Relaxed crystal structures

CsMnF3 (P63/mmc), relaxed in r2SCAN:
{"group": "P6_3/mmc", "cell": {"a": 6.224, "c": 15.088}, "sites": [["Cs", "2b", 0, 0, 0.25], ["Cs", "4f", "1/3", "2/3", 0.0971], ["Mn", "2a", 0, 0, 0], ["Mn", "4f", "1/3", "2/3", 0.8485], ["F", "6h", 0.5225, 0.045, 0.25], ["F", "12k", 0.8345, 0.669, 0.079]]}

CsFeF3 (Cm), relaxed in r2SCAN:
{"group": "Cm", "cell": {"a": 10.693, "b": 6.107, "c": 14.861, "beta": 90.36}, "sites": [["Cs", "2a", 0, 0, 0], ["Cs", "2a", 0.0021, 0, 0.3073], ["Cs", "2a", 0.3302, 0, 0.8081], ["Cs", "2a", 0.3387, 0, 0.4998], ["Cs", "2a", 0.6665, 0, 0.652], ["Cs", "2a", 0.67, 0, 0.1552], ["Fe", "2a", 0.0026, 0, 0.5553], ["Fe", "2a", 0.3376, 0, 0.0569], ["Fe", "2a", 0.3394, 0, 0.2514], ["Fe", "2a", 0.6658, 0, 0.9037], ["Fe", "2a", 0.6703, 0, 0.403], ["Fe", "2a", 0.9978, 0, 0.7511], ["F", "2a", 0.1412, 0, 0.6472], ["F", "2a", 0.2004, 0, 0.1546], ["F", "2a", 0.4923, 0, 0.9833], ["F", "2a", 0.4958, 0, 0.3237], ["F", "2a", 0.8301, 0, 0.8248], ["F", "2a", 0.8453, 0, 0.4839], ["F", "4b", 0.0811, 0.2519, 0.8251], ["F", "4b", 0.0911, 0.2531, 0.4786], ["F", "4b", 0.2458, 0.257, 0.9831], ["F", "4b", 0.2495, 0.2524, 0.3274], ["F", "4b", 0.41, 0.2195, 0.1541], ["F", "4b", 0.4282, 0.2856, 0.6559]]}

LiMnF3 (P21), relaxed in r2SCAN:
{"group": "P2_1", "cell": {"a": 8.927, "b": 9.891, "c": 5.296, "beta": 91.13}, "sites": [["Li", "2a", 0.1165, 0.582, 0.1673], ["Mn", "2a", 0.3286, 0.5432, 0.6806], ["Mn", "2a", 0.0335, 0.795, 0.6572], ["Mn", "2a", 0.4399, 0.7808, 0.1812], ["Li", "2a", 0.1444, 0.2918, 0.8453], ["Mn", "2a", 0.3371, 0.2765, 0.3138], ["Li", "2a", 0.1472, -0.0138, 0.1584], ["Li", "2a", 0.3374, -0.0131, 0.6746], ["F", "2a", 0.3434, 0.387, 0.9658], ["F", "2a", 0.178, 0.3973, 0.5104], ["F", "2a", 0.4951, 0.4118, 0.5053], ["F", "2a", 0.0191, 0.4207, 0.0344], ["F", "2a", 1.0145, 0.185, 0.6601], ["F", "2a", 0.5148, 0.1721, 0.1538], ["F", "2a", 0.1548, 0.1796, 0.1527], ["F", "2a", 0.3758, 0.1704, 0.6461], ["F", "2a", 0.1654, 0.6546, 0.8506], ["F", "2a", 0.3015, 0.6382, 0.3341], ["F", "2a", 0.1801, 0.9204, 0.4819], ["F", "2a", 0.3173, 0.9221, -0.0035]]}

LiMnF3 (R3), relaxed in r2SCAN:
{"group": "R3", "cell": {"a": 10.492, "c": 13.929}, "sites": [["Mn", "3a", 0, 0, 0.146], ["Mn", "3a", 0, 0, 0.371], ["Li", "3a", 0, 0, 0.6791], ["Li", "3a", 0, 0, 0.8789], ["Mn", "9b", 0.5159, 0.0262, 0.166], ["Li", "9b", 0.5005, -0.0026, 0.3716], ["Li", "9b", 0.487, -0.0218, 0.6602], ["Mn", "9b", 0.5012, 0.0045, 0.8753], ["F", "9b", 0.8546, 1.011, 0.2648], ["F", "9b", 0.3499, 1.0054, 0.2699], ["F", "9b", 0.8392, 0.4916, 0.2739], ["F", "9b", 0.3544, 0.5031, 0.2677], ["F", "9b", 0.1392, -0.019, 0.7684], ["F", "9b", 0.6469, -0.0004, 0.7667], ["F", "9b", 0.1439, 0.4901, 0.7686], ["F", "9b", 0.6623, 0.5082, 0.7685]]}

LiMnF3 (P1), relaxed in r2SCAN:
{"group": "P1", "cell": {"a": 5.235, "b": 7.717, "c": 9.257, "alpha": 109.53, "beta": 73.85, "gamma": 90.06}, "sites": [["Mn", "1a", 0.7687, 0.5783, 0.4627], ["Mn", "1a", 0.5583, 0.5732, 0.8804], ["Mn", "1a", 0.239, 0.9286, 0.5376], ["Mn", "1a", 0.0916, 0.7674, 0.8211], ["Mn", "1a", 0.7735, 0.1027, 0.4606], ["Mn", "1a", 0.4292, 0.4038, 0.1517], ["Li", "1a", 0.9405, 0.1768, 0.1425], ["Li", "1a", 0.4337, 0.9408, 0.1473], ["Li", "1a", 0.0911, 0.2669, 0.8282], ["Li", "1a", 0.2226, 0.4051, 0.5482], ["Li", "1a", 0.9142, 0.7457, 0.1908], ["Li", "1a", 0.5713, 0.0831, 0.867], ["F", "1a", 0.1343, 0.412, 0.3573], ["F", "1a", 0.7314, 0.5386, 0.2369], ["F", "1a", 0.5939, 0.3318, 0.4523], ["F", "1a", 0.7986, 0.7492, 0.0122], ["F", "1a", 0.4117, 0.8509, 0.9039], ["F", "1a", 0.2858, 0.6366, 0.1113], ["F", "1a", 0.4858, 0.0865, 0.6682], ["F", "1a", 0.0618, 0.1941, 0.575], ["F", "1a", 0.9609, 0.9868, 0.7729], ["F", "1a", 0.8564, 0.5878, 0.6768], ["F", "1a", 0.2514, 0.4868, 0.7795], ["F", "1a", 0.3623, 0.6935, 0.5767], ["F", "1a", 0.2084, 0.2411, 0.9999], ["F", "1a", 0.6149, 0.1416, 0.1048], ["F", "1a", 0.7128, 0.3474, 0.9084], ["F", "1a", 0.5272, 0.9289, 0.3355], ["F", "1a", 0.9327, 0.8211, 0.4396], ["F", "1a", 0.0457, 0.0133, 0.2288]]}

NaMnF3 (P1), relaxed in r2SCAN:
{"group": "P1", "cell": {"a": 5.544, "b": 8.093, "c": 9.805, "alpha": 110.15, "beta": 73.62, "gamma": 90.02}, "sites": [["Mn", "1a", 0.7687, 0.5783, 0.4627], ["Mn", "1a", 0.5668, 0.5784, 0.8637], ["Mn", "1a", 0.2392, 0.9102, 0.5269], ["Mn", "1a", 0.1064, 0.749, 0.7969], ["Mn", "1a", 0.7687, 0.0817, 0.4613], ["Mn", "1a", 0.4341, 0.412, 0.1324], ["Na", "1a", 0.9152, 0.2305, 0.1837], ["Na", "1a", 0.4305, 0.9302, 0.1405], ["Na", "1a", 0.103, 0.2602, 0.8069], ["Na", "1a", 0.2418, 0.3897, 0.5167], ["Na", "1a", 0.9111, 0.7287, 0.1796], ["Na", "1a", 0.5759, 0.0727, 0.8546], ["F", "1a", 0.1306, 0.4385, 0.3317], ["F", "1a", 0.6999, 0.5197, 0.2499], ["F", "1a", 0.6584, 0.3208, 0.446], ["F", "1a", 0.8101, 0.7443, -0.0234], ["F", "1a", 0.3945, 0.832, 0.8907], ["F", "1a", 0.3287, 0.6383, 0.0924], ["F", "1a", 0.4764, 0.0763, 0.646], ["F", "1a", 0.0558, 0.1609, 0.5615], ["F", "1a", 0.9961, 0.9637, 0.7541], ["F", "1a", 0.8605, 0.5881, 0.665], ["F", "1a", 0.2794, 0.4964, 0.7626], ["F", "1a", 0.3798, 0.689, 0.5652], ["F", "1a", 0.2167, 0.2658, 1.0017], ["F", "1a", 0.5897, 0.164, 0.1012], ["F", "1a", 0.6985, 0.3656, 0.8991], ["F", "1a", 0.5292, 0.915, 0.3443], ["F", "1a", 0.9315, 0.8103, 0.4467], ["F", "1a", 0.0196, 0.0099, 0.2478]]}

NaMnF3 (P1), relaxed in HSE06:
{"group": "P1", "cell": {"a": 5.571, "b": 8.165, "c": 9.879, "alpha": 109.74, "beta": 73.71, "gamma": 90.04}, "sites": [["Mn", "1a", 0.7687, 0.5783, 0.4627], ["Mn", "1a", 0.5649, 0.5826, 0.8669], ["Mn", "1a", 0.2361, 0.9135, 0.5309], ["Mn", "1a", 0.1065, 0.7476, 0.7958], ["Mn", "1a", 0.7664, 0.0825, 0.4621], ["Mn", "1a", 0.432, 0.413, 0.134], ["Na", "1a", 0.9134, 0.2309, 0.1846], ["Na", "1a", 0.4263, 0.9329, 0.1435], ["Na", "1a", 0.1006, 0.2632, 0.8101], ["Na", "1a", 0.241, 0.3894, 0.5179], ["Na", "1a", 0.9091, 0.7306, 0.1803], ["Na", "1a", 0.5731, 0.0742, 0.857], ["F", "1a", 0.1296, 0.4404, 0.3329], ["F", "1a", 0.696, 0.5219, 0.2523], ["F", "1a", 0.6586, 0.3225, 0.4483], ["F", "1a", 0.8105, 0.7452, 0.9758], ["F", "1a", 0.3899, 0.8324, 0.8927], ["F", "1a", 0.3276, 0.6381, 0.0935], ["F", "1a", 0.4756, 0.0787, 0.6466], ["F", "1a", 0.0524, 0.1606, 0.5621], ["F", "1a", 0.9967, 0.9635, 0.756], ["F", "1a", 0.8573, 0.5902, 0.6666], ["F", "1a", 0.2794, 0.4991, 0.7646], ["F", "1a", 0.3819, 0.6927, 0.5671], ["F", "1a", 0.2149, 0.2675, 0.0042], ["F", "1a", 0.5861, 0.1669, 0.1041], ["F", "1a", 0.696, 0.3702, 0.9025], ["F", "1a", 0.5244, 0.9194, 0.3486], ["F", "1a", 0.931, 0.8107, 0.4505], ["F", "1a", 0.0149, 0.011, 0.25]]}
